Relaxed structures: Fm-3m MgO(100) on Pnma LaAsTe(101)

6 cells of MgO(100) on 1 of LaAsTe(101), with [001] along [010]; the film is strained by +3.8% and +0.0% in the plane and −0.7% along its normal. The learned potential PET-MAD placed the film on the substrate, for up to three pairs of terminations. DFT then relaxed up to 6 Å on each side of the interface, with the rest of the substrate held and the rest of the film rigid, and the same atoms of each slab alone.

The interface (16 As, 16 La, 54 Mg, 54 O and 16 Te atoms), relaxed in r2SCAN+rVV10:
156
Lattice="4.1834 0 0 0 13.0274 0 0 0 57.6" pbc="T T F"
Te 3.124 1.297 6.967
La 1.031 3.659 7.492
Te 1.055 6.737 8.206
As 3.126 10.321 9.028
La 1.04 12.833 9.067
As 3.119 4.44 9.593
As 1.038 2.943 10.277
La 3.142 7.63 10.505
As 1.037 10.194 10.556
Te 3.135 0.506 11.433
La 3.138 3.692 12.567
Te 1.046 6.168 12.624
Te 3.138 9.535 13.357
La 1.046 12.012 13.415
Te 1.046 2.138 14.517
As 3.138 5.563 15.334
La 1.046 8.066 15.372
As 3.138 12.712 15.818
As 1.046 11.23 16.444
La 3.138 2.849 16.89
As 1.046 5.352 16.928
Te 3.138 8.777 17.745
La 3.138 11.931 18.848
Te 1.046 1.379 18.905
Te 3.138 4.747 19.638
La 1.046 7.223 19.696
Te 1.046 10.376 20.798
As 3.138 0.774 21.615
La 1.046 3.278 21.654
As 3.138 7.924 22.099
As 1.046 6.442 22.725
As 1.046 0.564 23.21
La 3.138 11.088 23.171
Te 3.138 3.989 24.026
La 3.138 7.142 25.129
Te 1.046 9.618 25.186
Te 3.138 12.986 25.919
La 1.046 2.435 25.977
Te 1.047 5.585 27.008
As 3.142 9.034 27.888
La 1.053 11.584 28.102
As 3.143 3.132 28.323
As 1.059 1.645 29.023
La 3.139 6.301 29.31
As 1.048 8.831 29.494
Te 3.151 12.354 30.519
La 3.168 2.403 31.266
Te 1.05 4.926 31.31
O 3.299 2.069 33.73
Mg 3.303 12.739 34.019
Mg 1.216 6.354 34.121
O 1.216 8.507 34.147
Mg 1.215 10.633 34.115
O 3.307 10.657 34.141
O 1.211 12.895 34.112
Mg 1.205 2.014 34.209
Mg 3.317 4.285 34.217
O 3.305 6.354 34.208
Mg 3.307 8.498 34.166
O 1.227 4.112 34.288
O 1.214 1.969 36.226
Mg 1.216 8.509 36.229
O 1.216 10.693 36.224
Mg 3.308 10.677 36.212
Mg 1.214 12.835 36.189
O 3.306 12.894 36.184
Mg 3.305 1.983 36.297
O 3.312 4.115 36.271
Mg 1.22 4.184 36.278
O 1.216 6.343 36.266
Mg 3.308 6.37 36.254
O 3.308 8.521 36.255
Mg 1.216 1.978 38.332
O 3.308 1.981 38.329
O 1.218 4.151 38.335
Mg 3.31 4.17 38.334
Mg 1.217 6.349 38.326
O 3.309 6.334 38.329
O 1.217 8.518 38.325
Mg 3.309 8.52 38.321
Mg 1.217 10.683 38.309
O 3.308 10.694 38.31
Mg 3.308 12.838 38.309
O 1.216 12.852 38.307
O 1.218 1.993 40.402
Mg 3.31 1.993 40.402
Mg 1.218 4.164 40.402
O 3.31 4.164 40.402
O 1.218 6.335 40.402
Mg 3.31 6.335 40.402
Mg 1.218 8.506 40.402
O 3.31 8.506 40.402
O 1.218 10.678 40.402
Mg 3.31 10.678 40.402
Mg 1.218 12.849 40.402
O 3.31 12.849 40.402
Mg 1.218 1.993 42.478
O 3.31 1.993 42.478
O 1.218 4.164 42.478
Mg 3.31 4.164 42.478
Mg 1.218 6.335 42.478
O 3.31 6.335 42.478
O 1.218 8.506 42.478
Mg 3.31 8.506 42.478
Mg 1.218 10.678 42.478
O 3.31 10.678 42.478
O 1.218 12.849 42.478
Mg 3.31 12.849 42.478
O 1.218 1.993 44.555
Mg 3.31 1.993 44.555
Mg 1.218 4.164 44.555
O 3.31 4.164 44.555
O 1.218 6.335 44.555
Mg 3.31 6.335 44.555
Mg 1.218 8.506 44.555
O 3.31 8.506 44.555
O 1.218 10.678 44.555
Mg 3.31 10.678 44.555
Mg 1.218 12.849 44.555
O 3.31 12.849 44.555
Mg 1.217 1.992 46.635
O 3.308 1.991 46.619
O 1.216 4.162 46.619
Mg 3.308 4.163 46.635
Mg 1.217 6.334 46.635
O 3.308 6.333 46.619
O 1.216 8.505 46.619
Mg 3.308 8.505 46.635
Mg 1.217 10.677 46.635
O 3.308 10.676 46.619
O 1.216 12.847 46.619
Mg 3.308 12.848 46.635
O 1.216 1.99 48.693
Mg 3.308 1.993 48.712
Mg 1.216 4.164 48.712
O 3.308 4.161 48.693
O 1.216 6.332 48.693
Mg 3.308 6.335 48.712
Mg 1.216 8.506 48.712
O 3.308 8.503 48.693
O 1.216 10.675 48.693
Mg 3.308 10.678 48.712
Mg 1.216 12.849 48.712
O 3.308 12.846 48.693
Mg 1.217 1.99 50.779
O 3.309 1.989 50.801
O 1.217 4.161 50.801
Mg 3.309 4.161 50.779
Mg 1.217 6.332 50.779
O 3.309 6.332 50.801
O 1.217 8.503 50.801
Mg 3.309 8.504 50.779
Mg 1.217 10.675 50.779
O 3.309 10.674 50.801
O 1.217 12.845 50.801
Mg 3.309 12.846 50.779

The strained slab of Fm-3m MgO(100) alone (54 Mg and 54 O atoms), relaxed in r2SCAN+rVV10:
108
Lattice="4.1834 0 0 0 13.0274 0 0 0 30.24" pbc="T T F"
Mg 1.253 1.913 6.823
O 3.345 1.913 6.78
O 1.253 4.084 6.78
Mg 3.345 4.084 6.823
Mg 1.253 6.255 6.823
O 3.345 6.256 6.78
O 1.253 8.427 6.78
Mg 3.345 8.427 6.823
Mg 1.253 10.598 6.823
O 3.345 10.598 6.78
O 1.253 12.769 6.78
Mg 3.345 12.769 6.823
O 1.253 1.913 8.887
Mg 3.345 1.913 8.879
Mg 1.253 4.084 8.879
O 3.345 4.084 8.887
O 1.253 6.256 8.887
Mg 3.345 6.256 8.879
Mg 1.253 8.427 8.879
O 3.345 8.427 8.887
O 1.253 10.598 8.887
Mg 3.345 10.598 8.879
Mg 1.253 12.769 8.879
O 3.345 12.769 8.887
Mg 1.253 1.913 10.964
O 3.345 1.913 10.963
O 1.253 4.085 10.963
Mg 3.345 4.084 10.964
Mg 1.253 6.256 10.964
O 3.345 6.256 10.963
O 1.253 8.427 10.963
Mg 3.345 8.427 10.964
Mg 1.253 10.598 10.964
O 3.345 10.598 10.963
O 1.253 12.769 10.963
Mg 3.345 12.769 10.964
O 1.254 1.914 13.043
Mg 3.345 1.914 13.043
Mg 1.254 4.085 13.043
O 3.345 4.085 13.043
O 1.254 6.256 13.043
Mg 3.345 6.256 13.043
Mg 1.254 8.427 13.043
O 3.345 8.427 13.043
O 1.254 10.598 13.043
Mg 3.345 10.598 13.043
Mg 1.254 12.77 13.043
O 3.345 12.77 13.043
Mg 1.254 1.914 15.12
O 3.345 1.914 15.12
O 1.254 4.085 15.12
Mg 3.345 4.085 15.12
Mg 1.254 6.256 15.12
O 3.345 6.256 15.12
O 1.254 8.427 15.12
Mg 3.345 8.427 15.12
Mg 1.254 10.598 15.12
O 3.345 10.598 15.12
O 1.254 12.77 15.12
Mg 3.345 12.77 15.12
O 1.254 1.914 17.197
Mg 3.345 1.914 17.197
Mg 1.254 4.085 17.197
O 3.345 4.085 17.197
O 1.254 6.256 17.197
Mg 3.345 6.256 17.197
Mg 1.254 8.427 17.197
O 3.345 8.427 17.197
O 1.254 10.598 17.197
Mg 3.345 10.598 17.197
Mg 1.254 12.77 17.197
O 3.345 12.77 17.197
Mg 1.252 1.912 19.276
O 3.344 1.912 19.261
O 1.252 4.083 19.261
Mg 3.344 4.084 19.276
Mg 1.252 6.255 19.276
O 3.344 6.254 19.261
O 1.252 8.425 19.261
Mg 3.344 8.426 19.276
Mg 1.252 10.597 19.276
O 3.344 10.597 19.261
O 1.252 12.768 19.261
Mg 3.344 12.769 19.276
O 1.251 1.91 21.335
O 3.343 4.082 21.335
O 1.251 6.253 21.335
O 3.343 8.424 21.335
O 1.251 10.595 21.335
O 3.343 12.767 21.335
Mg 3.344 1.913 21.353
Mg 1.252 4.085 21.353
Mg 3.344 6.256 21.353
Mg 1.252 8.427 21.353
Mg 3.344 10.598 21.353
Mg 1.252 12.77 21.353
Mg 1.253 1.911 23.421
O 3.344 1.91 23.442
O 1.253 4.081 23.442
Mg 3.345 4.082 23.421
Mg 1.253 6.253 23.421
O 3.344 6.253 23.442
O 1.253 8.424 23.442
Mg 3.345 8.424 23.421
Mg 1.253 10.596 23.421
O 3.344 10.595 23.442
O 1.253 12.766 23.442
Mg 3.345 12.767 23.421
